Relaxed structures from a DFT study of the reaction O-H* + Sn(NMe2)4 → O-Sn(NMe2)3* + HNMe2 (first ligand exchange) on amorphous SiO2 with 4.1 OH per nm²

They can include metastable forms and reference structures, such as a clean host or a free molecule. Learned potentials proposed many of the starting structures, and made any amorphous part.

A slab (C6H29N3O60Si29Sn), relaxed in r2SCAN+rVV10 with the first 34 atoms held:
128
Lattice="12.0481 0 0 -0.1842 12.0409 0 0 0 30" pbc="T T F"
H 6.495 8.504 6
H 1.397 2.37 6.221
H 5.891 4.253 6.189
H 11.44 11.547 6.236
O 0.269 11.59 6.618
O 0.771 2.226 6.933
O 8.161 3.645 7.092
H 10.634 4.226 7.212
Si 6.606 3.958 7.436
Si 6.571 8.685 7.449
Si 0.771 0.764 7.654
O 7.192 10.182 7.744
H 2.94 4.14 7.884
Si 9.444 3.98 8.027
O 5.941 2.668 8.148
O 7.549 7.546 8.092
O 5.076 8.57 8.086
O 2.237 0.405 8.21
O 6.488 5.182 8.481
O 9.145 0.083 8.704
O 11.695 0.874 8.784
O 9.067 5.368 8.81
O 3.884 10.753 8.875
O 9.703 2.679 8.951
Si 7.654 6.183 8.968
Si 7.948 10.878 9
Si 3.326 0.06 9.346
Si 10.2 1.178 9.301
Si 4.285 9.267 9.312
O 8.806 9.659 9.647
O 2.968 8.441 9.835
O 6.863 11.426 10.101
O 5.329 9.28 10.562
O 2.308 11.819 10.685
Si 3.017 4.293 9.328
O 3.017 5.889 9.462
O 4.471 1.163 9.66
Si 5.367 2.513 9.67
O 4.385 3.745 9.991
O 1.805 3.583 10.138
O 7.315 6.417 10.535
Si 2.849 7.02 10.571
O 6.527 2.617 10.812
O 10.349 1.095 10.902
Si 9.195 9.471 11.215
O 1.403 6.786 11.269
O 11.723 3.282 11.533
O 10.681 9.988 11.507
O 4.129 7.031 11.582
Si 1.289 3.309 11.651
O 8.997 7.956 11.709
Si 7.108 11.492 11.706
O 9.04 3.183 11.767
Si 10.45 2.365 11.913
Si 4.96 8.403 11.911
O 7.967 0.861 12.045
Si 7.611 2.435 12.01
Si 7.652 7.082 11.962
Si 2.002 0.278 12.139
O 8.172 10.355 12.101
O 1.937 1.913 12.207
O 0.331 11.775 12.375
O 6.404 7.994 12.493
O 1.697 4.571 12.62
Si 1.176 6.117 12.737
O 5.865 11.331 12.73
Si 11.41 10.578 12.824
O 3.974 9.265 12.852
O 7.937 6.05 13.168
O 11.712 6.149 13.331
O 2.761 11.629 13.272
O 10.725 1.843 13.403
O 0.209 9.319 13.392
O 7.135 2.767 13.521
O 1.966 7.181 13.696
O 10.34 11.235 13.868
Si 3.372 10.283 13.957
H 3.074 3.054 14.4
Si 1.172 8.451 14.365
Si 5.96 11.289 14.38
Si 10.341 0.708 14.498
H 8.027 10.432 14.534
Si 8.264 6.467 14.717
O 9.721 7.205 14.723
Si 11.203 6.582 14.835
O 8.785 0.998 14.852
Si 7.403 1.871 14.879
H 3.829 5.329 14.929
O 2.291 9.49 14.883
O 7.134 10.268 14.865
O 4.573 10.695 14.94
O 6.253 0.737 14.959
H 7.033 8.32 15.138
H 1.725 2.345 15.289
C 2.605 2.986 15.387
O 7.13 7.386 15.382
O 0.18 7.725 15.435
O 8.415 5.117 15.622
O 11.318 0.779 15.759
N 2.234 4.322 15.834
H 9.352 4.946 15.835
O 11.155 5.3 15.816
C 3.373 5.224 15.92
H 7.562 3.73 16.045
H 3.322 2.498 16.062
O 7.281 2.802 16.175
H 3.062 6.219 16.241
H 11.484 1.63 16.272
H 4.15 4.86 16.608
Sn 0.601 4.582 16.954
N 11.798 2.775 17.45
H 9.803 3.478 17.43
H 1.623 1.883 17.854
C 10.474 2.907 18.072
H 10.035 1.912 18.193
H 11.818 7.738 18.17
C 0.637 1.98 18.312
H 0.221 0.974 18.42
H 10.701 6.379 18.368
N 0.685 5.841 18.523
H 2.252 7.294 18.451
C 11.651 6.795 18.708
H 2.764 5.63 18.794
C 1.97 6.36 18.96
H 10.515 3.387 19.059
H 0.752 2.414 19.314
H 11.551 7.026 19.776
H 1.933 6.569 20.036

A slab (C6H29N3O60Si29Sn), relaxed in r2SCAN+rVV10 with the first 34 atoms held:
128
Lattice="12.0481 0 0 -0.1842 12.0409 0 0 0 30" pbc="T T F"
H 6.495 8.504 6
H 1.397 2.37 6.221
H 5.891 4.253 6.189
H 11.44 11.547 6.235
O 0.269 11.591 6.618
O 0.771 2.226 6.933
O 8.161 3.645 7.092
H 10.633 4.226 7.212
Si 6.606 3.958 7.436
Si 6.571 8.685 7.449
Si 0.771 0.764 7.654
O 7.192 10.182 7.744
H 2.94 4.14 7.884
Si 9.444 3.98 8.027
O 5.941 2.668 8.148
O 7.549 7.546 8.092
O 5.076 8.57 8.086
O 2.237 0.405 8.21
O 6.488 5.182 8.481
O 9.145 0.083 8.704
O 11.695 0.874 8.784
O 9.067 5.368 8.81
O 3.884 10.753 8.875
O 9.703 2.679 8.951
Si 7.654 6.183 8.968
Si 7.948 10.878 9.001
Si 3.326 0.06 9.346
Si 10.2 1.178 9.301
Si 4.285 9.267 9.312
O 8.806 9.659 9.647
O 2.968 8.441 9.835
O 6.863 11.426 10.101
O 5.329 9.28 10.562
O 2.308 11.819 10.685
Si 3.019 4.299 9.329
O 3.021 5.894 9.461
O 4.471 1.164 9.66
Si 5.364 2.514 9.667
O 4.387 3.748 9.989
O 1.811 3.594 10.151
O 7.311 6.423 10.531
Si 2.849 7.021 10.574
O 6.527 2.616 10.807
O 10.343 1.091 10.902
Si 9.191 9.468 11.218
O 1.403 6.786 11.27
O 11.73 3.275 11.53
O 10.674 9.994 11.508
O 4.13 7.034 11.583
O 9.044 3.185 11.748
Si 1.296 3.317 11.664
O 8.993 7.955 11.715
Si 7.105 11.491 11.703
Si 10.452 2.369 11.902
Si 4.964 8.402 11.915
Si 7.617 2.44 11.996
Si 7.654 7.07 11.966
Si 1.996 0.285 12.135
O 7.957 0.863 12.06
O 8.17 10.358 12.105
O 1.947 1.919 12.214
O 0.313 11.802 12.357
O 6.407 7.986 12.501
O 1.681 4.579 12.638
Si 1.159 6.13 12.741
O 5.853 11.323 12.715
Si 11.42 10.585 12.813
O 3.985 9.263 12.865
O 7.938 6.008 13.14
O 11.7 6.168 13.334
O 2.739 11.614 13.264
O 10.711 1.847 13.398
O 0.243 9.344 13.365
O 7.155 2.791 13.51
O 1.958 7.182 13.705
O 10.354 11.239 13.874
Si 3.357 10.278 13.959
H 4.616 4.084 14.058
Si 1.161 8.455 14.371
Si 5.941 11.29 14.363
Si 10.327 0.708 14.476
H 7.987 10.374 14.484
H 3.634 1.874 14.586
Si 8.274 6.344 14.712
O 9.69 7.152 14.736
H 3.269 4.958 14.813
O 6.235 0.76 14.905
O 8.786 1.015 14.871
Si 7.404 1.879 14.854
Si 11.197 6.581 14.856
O 2.287 9.488 14.892
O 7.11 10.283 14.874
O 4.552 10.726 14.939
C 4.227 4.466 15.015
H 6.982 8.145 15.161
H 2.217 2.678 15.283
H 4.917 5.233 15.378
O 7.103 7.217 15.4
O 0.136 7.765 15.415
C 3.23 2.316 15.507
O 8.561 5.005 15.557
O 11.309 0.782 15.757
H 7.953 4.257 15.768
O 11.278 5.307 15.845
N 4.041 3.413 16.004
H 10.397 4.921 15.988
O 7.279 2.827 16.141
H 11.388 1.614 16.228
H 3.147 1.522 16.253
Sn 5.574 3.065 17.255
H 5.678 6.619 17.443
H 7.013 0.305 17.467
H 5.211 11.618 17.565
H 4.158 5.721 17.66
C 6.132 0.194 18.1
C 5.131 5.936 18.105
N 5.854 4.701 18.361
H 7.825 5.515 18.369
N 5.622 1.491 18.504
H 3.651 0.835 19.036
C 7.147 4.908 18.987
H 6.255 11.683 18.996
H 4.954 6.454 19.056
H 7.632 3.95 19.189
C 4.51 1.394 19.437
H 4.169 2.391 19.728
H 7.018 5.423 19.946
H 4.84 0.88 20.347

A slab (C8H36N4O60Si29Sn), relaxed in r2SCAN+rVV10 with the first 34 atoms held:
138
Lattice="12.0481 0 0 -0.1842 12.0409 0 0 0 27.5" pbc="T T F"
H 6.495 8.504 6
H 1.397 2.37 6.221
H 5.891 4.253 6.189
H 11.44 11.547 6.235
O 0.269 11.591 6.618
O 0.771 2.226 6.933
O 8.161 3.645 7.092
H 10.633 4.226 7.212
Si 6.606 3.958 7.436
Si 6.571 8.685 7.449
Si 0.771 0.764 7.654
O 7.192 10.182 7.743
H 2.94 4.14 7.884
Si 9.444 3.98 8.027
O 5.941 2.668 8.148
O 7.549 7.546 8.092
O 5.076 8.57 8.086
O 2.237 0.405 8.21
O 6.488 5.182 8.481
O 9.145 0.083 8.704
O 11.695 0.874 8.784
O 9.067 5.368 8.81
O 3.884 10.753 8.875
O 9.703 2.679 8.951
Si 7.654 6.183 8.968
Si 7.948 10.878 9
Si 3.326 0.06 9.347
Si 10.2 1.178 9.301
Si 4.285 9.267 9.312
O 8.806 9.659 9.647
O 2.968 8.441 9.835
O 6.863 11.426 10.101
O 5.329 9.28 10.562
O 2.308 11.819 10.685
Si 3.028 4.298 9.332
O 3.039 5.894 9.471
O 4.468 1.163 9.66
Si 5.37 2.506 9.661
O 4.391 3.74 9.998
O 1.815 3.612 10.161
O 7.315 6.405 10.539
Si 2.851 7.024 10.577
O 6.558 2.603 10.762
O 10.372 1.106 10.9
Si 9.193 9.457 11.214
O 1.403 6.787 11.273
O 11.731 3.304 11.54
O 10.676 9.99 11.498
O 4.119 7.044 11.605
Si 1.294 3.328 11.67
O 9.011 7.934 11.693
Si 7.118 11.474 11.718
O 9.052 3.172 11.791
Si 10.47 2.368 11.92
Si 4.969 8.413 11.915
O 8.004 0.842 12.011
Si 7.622 2.406 11.971
Si 7.665 7.07 11.968
Si 1.993 0.295 12.128
O 8.161 10.32 12.096
O 1.949 1.931 12.217
O 0.322 11.793 12.341
O 6.407 7.982 12.484
O 1.696 4.586 12.658
Si 1.16 6.135 12.743
Si 11.411 10.591 12.802
O 5.896 11.338 12.775
O 3.999 9.279 12.873
O 7.936 6.043 13.181
O 2.746 11.647 13.263
O 10.786 1.837 13.401
O 7.039 2.735 13.433
H 5.013 4.559 13.405
O 11.71 6.177 13.35
O 0.242 9.345 13.355
O 1.973 7.184 13.711
O 10.373 11.248 13.872
Si 3.376 10.316 13.951
H 3.75 5.483 14.247
C 4.765 5.099 14.321
H 4.126 2.541 14.371
H 5.458 5.931 14.438
Si 1.17 8.473 14.355
Si 5.988 11.313 14.437
Si 10.312 0.72 14.47
Si 8.268 6.463 14.74
O 9.708 7.231 14.714
O 8.787 1.097 14.809
Si 7.395 1.947 14.858
Si 11.187 6.62 14.856
O 2.295 9.51 14.876
O 4.544 10.771 14.948
O 6.273 0.774 14.997
H 7.178 9.43 14.951
O 7.177 10.404 15.011
C 3.941 3.026 15.332
O 7.183 7.556 15.255
H 2.909 3.365 15.375
O 0.166 7.777 15.422
H 5.848 3.756 15.512
N 4.872 4.173 15.472
O 8.406 5.196 15.708
H 3.909 7.312 15.694
O 11.253 0.892 15.783
H 7.916 4.264 15.771
O 11.21 5.362 15.867
O 7.251 3.041 15.984
H 10.317 5 16.013
H 6.553 7.276 15.999
H 4.13 2.306 16.128
H 2.177 5.299 16.208
H 11.428 0.102 16.296
H 4.604 8.781 16.38
C 4.275 7.765 16.617
H 1.105 4.354 17.239
C 1.88 5.127 17.246
N 5.418 7.006 17.152
H 3.439 7.837 17.325
Sn 4.901 5.029 17.483
H 1.414 6.055 17.604
H 6.305 8.68 18.041
N 3.011 4.721 18.062
H 8.029 3.613 18.175
H 6.233 2.028 18.265
C 5.951 7.688 18.34
H 7.758 5.313 18.541
N 6.058 4.08 18.815
C 7.502 4.299 18.844
H 6.795 7.139 18.754
H 4.664 2.499 18.964
C 5.742 2.666 19.01
H 5.197 7.82 19.126
C 2.676 4.592 19.467
H 1.923 3.806 19.606
H 7.858 4.146 19.87
H 2.26 5.523 19.881
H 6.086 2.361 20.006
H 3.556 4.326 20.055

A slab (C8H36N4O60Si29Sn), relaxed in r2SCAN+rVV10 with the first 34 atoms held:
138
Lattice="12.0481 0 0 -0.1842 12.0409 0 0 0 27.5" pbc="T T F"
H 6.495 8.504 6
H 1.397 2.37 6.221
H 5.891 4.253 6.189
H 11.44 11.547 6.235
O 0.269 11.591 6.618
O 0.771 2.226 6.933
O 8.161 3.645 7.092
H 10.633 4.226 7.212
Si 6.606 3.958 7.436
Si 6.571 8.685 7.449
Si 0.771 0.764 7.654
O 7.192 10.182 7.743
H 2.94 4.14 7.884
Si 9.444 3.98 8.027
O 5.941 2.668 8.148
O 7.549 7.546 8.092
O 5.076 8.57 8.086
O 2.237 0.405 8.21
O 6.488 5.182 8.481
O 9.145 0.083 8.704
O 11.695 0.874 8.784
O 9.067 5.368 8.81
O 3.884 10.753 8.875
O 9.703 2.679 8.951
Si 7.654 6.183 8.968
Si 7.948 10.878 9
Si 3.326 0.06 9.347
Si 10.2 1.178 9.301
Si 4.285 9.267 9.312
O 8.806 9.659 9.647
O 2.968 8.441 9.835
O 6.863 11.426 10.101
O 5.329 9.28 10.562
O 2.308 11.819 10.685
Si 3.017 4.294 9.33
O 3.03 5.889 9.46
O 4.475 1.161 9.663
Si 5.368 2.512 9.668
O 4.382 3.738 9.994
O 1.802 3.586 10.145
O 7.319 6.417 10.536
Si 2.851 7.019 10.571
O 6.542 2.626 10.797
O 10.37 1.107 10.903
Si 9.196 9.462 11.21
O 1.407 6.775 11.262
O 10.69 9.986 11.454
O 11.744 3.283 11.596
O 4.133 7.035 11.583
Si 1.314 3.323 11.67
O 9 7.953 11.71
Si 7.116 11.495 11.704
O 9.058 3.178 11.804
Si 10.467 2.359 11.935
Si 4.971 8.4 11.913
O 7.993 0.863 12.004
Si 7.619 2.432 11.997
Si 7.665 7.064 11.973
Si 2.008 0.287 12.137
O 8.176 10.352 12.103
O 1.957 1.922 12.225
O 0.333 11.785 12.371
O 6.411 7.979 12.501
O 1.749 4.583 12.623
Si 1.2 6.129 12.747
O 5.882 11.365 12.745
Si 11.437 10.547 12.767
O 4.001 9.275 12.861
O 7.963 6.021 13.159
O 0.256 9.306 13.313
O 2.772 11.644 13.264
O 10.737 1.788 13.422
O 11.765 6.137 13.372
O 7.1 2.735 13.499
O 2.009 7.209 13.671
O 10.341 11.159 13.821
Si 3.374 10.294 13.951
H 4.566 5.339 14.121
Si 1.184 8.454 14.341
Si 10.272 0.619 14.431
H 7.954 10.308 14.392
Si 5.952 11.298 14.397
Si 8.37 6.386 14.712
O 9.771 7.211 14.683
O 8.722 0.903 14.751
H 1.934 3.558 14.822
Si 7.392 1.854 14.859
H 0.324 2.828 14.931
H 4.186 3.82 14.942
Si 11.248 6.55 14.907
O 2.273 9.529 14.866
O 7.116 10.262 14.868
O 6.219 0.747 15.002
O 4.559 10.714 14.95
C 4.505 4.853 15.103
H 4.139 7.445 15.209
H 7.054 8.163 15.177
O 7.205 7.242 15.43
O 0.194 7.781 15.421
C 1.268 2.974 15.454
H 5.517 4.833 15.528
O 8.625 5.018 15.555
H 1.712 2.001 15.664
O 11.178 0.743 15.775
H 9.601 4.966 15.818
O 11.2 5.326 15.895
N 3.545 5.584 15.931
H 7.804 3.689 16.003
O 7.388 2.8 16.144
C 4.004 6.95 16.177
H 11.054 11.994 16.316
H 0.349 4.523 16.407
N 1.022 3.725 16.706
H 4.965 6.999 16.703
H 3.26 7.515 16.742
H 4.626 1.799 16.882
H 11.332 2.69 17.3
H 2.958 1.447 17.391
Sn 2.811 4.596 17.538
H 1.194 7.114 17.617
C 3.935 1.79 17.735
C 0.253 2.964 17.714
H 0.79 2.06 18.002
H 5.909 3.531 18.187
H 4.308 1.042 18.445
N 3.822 3.072 18.423
H 0.109 3.595 18.592
C 1.168 6.836 18.671
H 0.142 6.501 18.89
C 5.122 3.494 18.951
N 2.156 5.818 18.98
H 1.357 7.74 19.265
H 5.045 4.478 19.423
H 5.442 2.783 19.722
C 2.098 5.366 20.356
H 2.79 4.54 20.524
H 1.091 5.025 20.642
H 2.37 6.184 21.035

A slab (C8H36N4O60Si29Sn), relaxed in r2SCAN+rVV10 with the first 34 atoms held:
138
Lattice="12.0481 0 0 -0.1842 12.0409 0 0 0 27.5" pbc="T T F"
H 6.495 8.504 6
H 1.397 2.37 6.221
H 5.891 4.253 6.189
H 11.44 11.547 6.235
O 0.269 11.591 6.618
O 0.771 2.226 6.933
O 8.161 3.645 7.092
H 10.633 4.226 7.212
Si 6.606 3.958 7.436
Si 6.571 8.685 7.449
Si 0.771 0.764 7.654
O 7.192 10.182 7.743
H 2.94 4.14 7.884
Si 9.444 3.98 8.027
O 5.941 2.668 8.148
O 7.549 7.546 8.092
O 5.076 8.57 8.086
O 2.237 0.405 8.21
O 6.488 5.182 8.481
O 9.145 0.083 8.704
O 11.695 0.874 8.784
O 9.067 5.368 8.81
O 3.884 10.753 8.875
O 9.703 2.679 8.951
Si 7.654 6.183 8.968
Si 7.948 10.878 9
Si 3.326 0.06 9.347
Si 10.2 1.178 9.301
Si 4.285 9.267 9.312
O 8.806 9.659 9.647
O 2.968 8.441 9.835
O 6.863 11.426 10.101
O 5.329 9.28 10.562
O 2.308 11.819 10.685
Si 3.014 4.304 9.324
O 3.051 5.9 9.444
O 4.475 1.158 9.662
Si 5.363 2.514 9.667
O 4.367 3.732 9.994
O 1.78 3.635 10.139
O 7.315 6.423 10.534
Si 2.862 7.017 10.563
O 6.53 2.638 10.798
O 10.354 1.1 10.905
O 1.413 6.77 11.245
Si 9.187 9.479 11.221
O 10.664 10.025 11.515
O 11.727 3.263 11.578
O 4.135 7.032 11.582
Si 1.293 3.327 11.653
O 8.998 7.962 11.709
Si 7.102 11.498 11.708
O 9.043 3.181 11.799
Si 10.447 2.351 11.941
Si 4.967 8.4 11.911
O 7.968 0.87 12.005
Si 7.605 2.439 12
Si 7.659 7.078 11.965
Si 2.003 0.291 12.126
O 8.158 10.357 12.111
O 1.973 1.928 12.167
O 0.322 11.817 12.378
O 6.409 7.992 12.5
O 1.69 4.578 12.643
Si 1.161 6.133 12.721
O 5.864 11.367 12.748
Si 11.418 10.598 12.823
O 3.983 9.269 12.852
O 7.937 6.03 13.154
O 11.7 6.195 13.29
O 0.244 9.344 13.348
O 2.744 11.629 13.268
O 10.708 1.814 13.437
O 7.086 2.747 13.502
O 1.966 7.185 13.684
Si 3.356 10.277 13.947
O 10.389 11.234 13.92
Si 1.153 8.448 14.35
H 1.075 1.789 14.394
Si 5.926 11.312 14.401
Si 10.264 0.696 14.526
H 7.976 10.43 14.582
O 8.674 0.887 14.742
Si 8.3 6.41 14.71
O 9.712 7.222 14.688
H 2.518 2.704 14.844
Si 11.191 6.556 14.833
Si 7.363 1.855 14.859
O 2.278 9.487 14.878
O 7.079 10.281 14.905
O 4.535 10.711 14.946
O 6.169 0.766 14.998
C 1.482 2.484 15.13
H 0.881 3.397 15.074
H 6.989 8.188 15.163
H 3.116 5.187 15.348
O 7.13 7.266 15.419
O 0.149 7.748 15.409
O 8.538 5.051 15.576
H 9.523 4.938 15.733
O 11.153 5.263 15.742
O 10.97 0.884 15.95
H 1.559 11.938 15.871
H 7.736 3.701 15.998
O 7.363 2.798 16.149
H 3.219 0.804 16.232
H 11.865 1.269 16.173
C 2.904 5.628 16.331
H 1.857 5.936 16.347
H 4.816 3.733 16.415
H 3.519 6.531 16.422
C 2.177 0.648 16.539
N 1.365 1.871 16.463
H 11.748 4.808 16.933
C 4.589 4.242 17.359
N 3.209 4.728 17.443
H 5.272 5.095 17.439
H 2.162 0.237 17.549
H 10.797 2.729 17.633
Sn 1.824 3.317 17.856
N -0.01 4.416 17.938
H 4.814 3.554 18.178
C 10.909 3.548 18.344
H 9.99 4.137 18.34
H 0.927 6.224 18.493
C 0.11 5.587 18.83
H 11.227 6.157 18.796
H 11.078 3.152 19.348
H 0.688 0.991 19.393
N 1.976 2.623 19.731
H 0.301 5.263 19.855
H 2.268 0.535 20.057
C 1.481 1.303 20.076
H 3.394 4.069 20.287
H 3.917 2.399 20.585
C 3.052 3.078 20.592
H 1.059 1.316 21.089
H 2.696 3.148 21.627

A slab (C8H36N4O60Si29Sn), relaxed in r2SCAN+rVV10 with the first 34 atoms held:
138
Lattice="12.0481 0 0 -0.1842 12.0409 0 0 0 27.5" pbc="T T F"
H 6.495 8.504 6
H 1.397 2.37 6.221
H 5.891 4.253 6.189
H 11.44 11.547 6.236
O 0.269 11.59 6.618
O 0.771 2.226 6.933
O 8.161 3.645 7.092
H 10.634 4.226 7.212
Si 6.606 3.958 7.436
Si 6.571 8.685 7.449
Si 0.771 0.764 7.654
O 7.192 10.182 7.744
H 2.94 4.14 7.884
Si 9.444 3.98 8.027
O 5.941 2.668 8.148
O 7.549 7.546 8.092
O 5.076 8.57 8.086
O 2.237 0.405 8.21
O 6.488 5.182 8.481
O 9.145 0.083 8.704
O 11.695 0.874 8.784
O 9.067 5.368 8.81
O 3.884 10.753 8.875
O 9.703 2.679 8.951
Si 7.654 6.183 8.968
Si 7.948 10.878 9
Si 3.326 0.06 9.346
Si 10.2 1.178 9.301
Si 4.285 9.267 9.312
O 8.806 9.659 9.647
O 2.968 8.441 9.835
O 6.863 11.426 10.101
O 5.329 9.28 10.562
O 2.308 11.819 10.685
Si 3.01 4.284 9.328
O 2.99 5.878 9.474
O 4.472 1.163 9.661
Si 5.366 2.514 9.669
O 4.381 3.744 9.991
O 1.799 3.553 10.128
O 7.317 6.417 10.535
Si 2.842 7.022 10.571
O 6.531 2.618 10.808
O 10.35 1.091 10.902
Si 9.198 9.465 11.212
O 1.389 6.82 11.267
O 10.689 9.977 11.487
Si 1.294 3.302 11.648
O 11.727 3.267 11.562
O 4.127 7.028 11.575
O 8.998 7.953 11.712
Si 7.108 11.484 11.705
O 9.043 3.171 11.787
Si 10.451 2.347 11.931
Si 4.961 8.396 11.909
O 7.963 0.855 12.046
Si 7.609 2.428 12.01
Si 7.657 7.074 11.967
Si 2.005 0.276 12.142
O 8.175 10.35 12.1
O 1.945 1.914 12.226
O 0.333 11.772 12.375
O 6.403 7.982 12.497
O 1.713 4.591 12.58
Si 1.172 6.133 12.724
O 5.865 11.317 12.73
Si 11.414 10.565 12.807
O 3.972 9.256 12.851
O 7.952 6.034 13.161
O 2.763 11.623 13.273
O 10.72 1.807 13.418
O 11.729 6.126 13.355
O 0.218 9.312 13.376
O 7.113 2.754 13.517
O 1.971 7.174 13.702
O 10.324 11.21 13.835
Si 3.367 10.273 13.956
Si 1.167 8.446 14.368
Si 5.953 11.27 14.38
Si 10.304 0.666 14.496
H 8.004 10.373 14.478
H 1.745 3.711 14.632
Si 8.296 6.405 14.72
O 9.741 7.156 14.746
O 8.752 0.977 14.845
Si 7.374 1.856 14.871
Si 11.231 6.546 14.877
O 2.283 9.491 14.885
O 7.129 10.252 14.866
O 4.567 10.679 14.944
O 6.225 0.722 14.959
H 7.029 8.225 15.16
H 0.876 2.344 15.352
O 7.153 7.298 15.411
O 0.179 7.732 15.439
C 1.627 3.115 15.536
O 8.468 5.031 15.583
H 2.591 2.632 15.743
O 11.249 0.704 15.779
H 9.408 4.88 15.815
O 11.19 5.273 15.854
H 7.587 3.696 16.047
H 2.326 5.638 15.959
O 7.252 2.781 16.172
H 0.015 4.713 16.194
H 2.848 0.379 16.618
H 11.101 1.264 16.623
N 1.202 3.996 16.645
C 2.229 5.032 16.865
H 3.213 4.601 17.082
H 1.026 12.039 17.162
C 2.227 0.192 17.507
H 10.237 3.808 17.606
H 1.944 5.687 17.687
H 9.069 2.502 17.841
H 4.241 1.944 17.933
H 2.425 11.321 17.981
N 11.086 1.932 18.072
C 10.01 2.923 18.204
Sn 0.913 2.777 18.325
N 2.269 1.296 18.459
H 9.9 0.289 18.616
C 3.634 1.665 18.807
H 11.637 0.048 18.853
C 10.828 0.774 18.936
H 0.067 5.57 18.952
H 9.865 3.24 19.246
H 4.132 0.815 19.288
H 3.64 2.501 19.511
N 1.086 3.997 19.921
H 10.715 1.055 19.992
C 0.3 5.217 19.959
H 11.394 5.089 20.492
H 0.858 6.014 20.468
H 1.849 2.487 21.17
C 1.301 3.428 21.239
H 0.36 3.234 21.778
H 1.893 4.118 21.854

A slab (C6H29N3O60Si29Sn), relaxed in r2SCAN+rVV10 with the first 34 atoms held:
128
Lattice="12.0481 0 0 -0.1842 12.0409 0 0 0 27.5" pbc="T T F"
H 6.495 8.504 6
H 1.397 2.37 6.221
H 5.891 4.253 6.189
H 11.44 11.547 6.235
O 0.269 11.591 6.618
O 0.771 2.226 6.933
O 8.161 3.645 7.092
H 10.633 4.226 7.212
Si 6.606 3.958 7.436
Si 6.571 8.685 7.449
Si 0.771 0.764 7.654
O 7.192 10.182 7.743
H 2.94 4.14 7.884
Si 9.444 3.98 8.027
O 5.941 2.668 8.148
O 7.549 7.546 8.092
O 5.076 8.57 8.086
O 2.237 0.405 8.21
O 6.488 5.182 8.481
O 9.145 0.083 8.704
O 11.695 0.874 8.784
O 9.067 5.368 8.81
O 3.884 10.753 8.875
O 9.703 2.679 8.951
Si 7.654 6.183 8.968
Si 7.948 10.878 9
Si 3.326 0.06 9.347
Si 10.2 1.178 9.301
Si 4.285 9.267 9.312
O 8.806 9.659 9.647
O 2.968 8.441 9.835
O 6.863 11.426 10.101
O 5.329 9.28 10.562
O 2.308 11.819 10.685
Si 3.019 4.293 9.327
O 3.021 5.888 9.459
O 4.472 1.163 9.66
Si 5.367 2.512 9.669
O 4.385 3.744 9.991
O 1.806 3.582 10.137
O 7.313 6.416 10.536
Si 2.85 7.019 10.567
O 6.527 2.616 10.812
O 10.347 1.094 10.902
Si 9.193 9.47 11.216
O 1.402 6.784 11.261
O 11.722 3.281 11.528
O 10.678 9.988 11.512
Si 1.288 3.309 11.649
O 4.128 7.031 11.581
O 8.995 7.955 11.709
Si 7.107 11.492 11.706
O 9.038 3.184 11.766
Si 10.448 2.367 11.91
Si 4.958 8.403 11.91
O 7.966 0.861 12.048
Si 7.611 2.434 12.01
Si 7.65 7.081 11.962
Si 2 0.278 12.139
O 8.169 10.354 12.102
O 1.935 1.913 12.209
O 0.329 11.774 12.373
O 6.402 7.993 12.494
O 1.693 4.572 12.617
Si 1.173 6.119 12.728
O 5.863 11.333 12.729
Si 11.407 10.58 12.827
O 3.973 9.265 12.852
O 7.935 6.05 13.169
O 11.706 6.157 13.314
O 2.756 11.627 13.274
O 10.725 1.847 13.401
O 0.203 9.322 13.4
O 7.134 2.768 13.521
O 1.963 7.183 13.687
O 10.34 11.241 13.872
Si 3.37 10.281 13.957
H 3.076 3.087 14.405
Si 1.169 8.448 14.364
Si 5.958 11.289 14.38
Si 10.342 0.716 14.498
H 8.023 10.428 14.53
Si 8.262 6.467 14.718
O 9.719 7.207 14.718
Si 11.199 6.577 14.822
O 8.787 1.006 14.856
Si 7.402 1.874 14.88
H 3.847 5.339 14.924
O 2.291 9.485 14.884
O 7.132 10.268 14.864
O 4.571 10.696 14.939
O 6.254 0.738 14.959
H 7.03 8.319 15.139
H 1.719 2.387 15.288
C 2.6 3.026 15.389
O 7.128 7.386 15.384
O 0.181 7.712 15.433
O 8.417 5.119 15.623
O 11.322 0.792 15.758
N 2.229 4.367 15.821
H 9.358 4.941 15.821
O 11.151 5.284 15.788
C 3.373 5.264 15.909
H 7.563 3.732 16.047
H 3.312 2.541 16.071
O 7.276 2.805 16.175
H 3.063 6.269 16.196
H 11.487 1.645 16.264
H 4.135 4.913 16.619
Sn 0.598 4.609 16.955
N 11.811 2.797 17.455
H 9.819 3.512 17.471
H 1.64 1.903 17.831
C 10.49 2.913 18.086
H 11.419 7.577 18.07
H 10.046 1.916 18.171
H 1.92 7.559 18.166
C 0.658 1.992 18.299
H 0.244 0.984 18.395
N 0.618 5.893 18.515
H 10.565 6.086 18.507
H 2.714 6.049 18.663
C 11.457 6.683 18.708
C 1.821 6.662 18.795
H 10.539 3.353 19.091
H 0.78 2.412 19.306
H 1.799 6.993 19.84
H 11.408 7.011 19.753
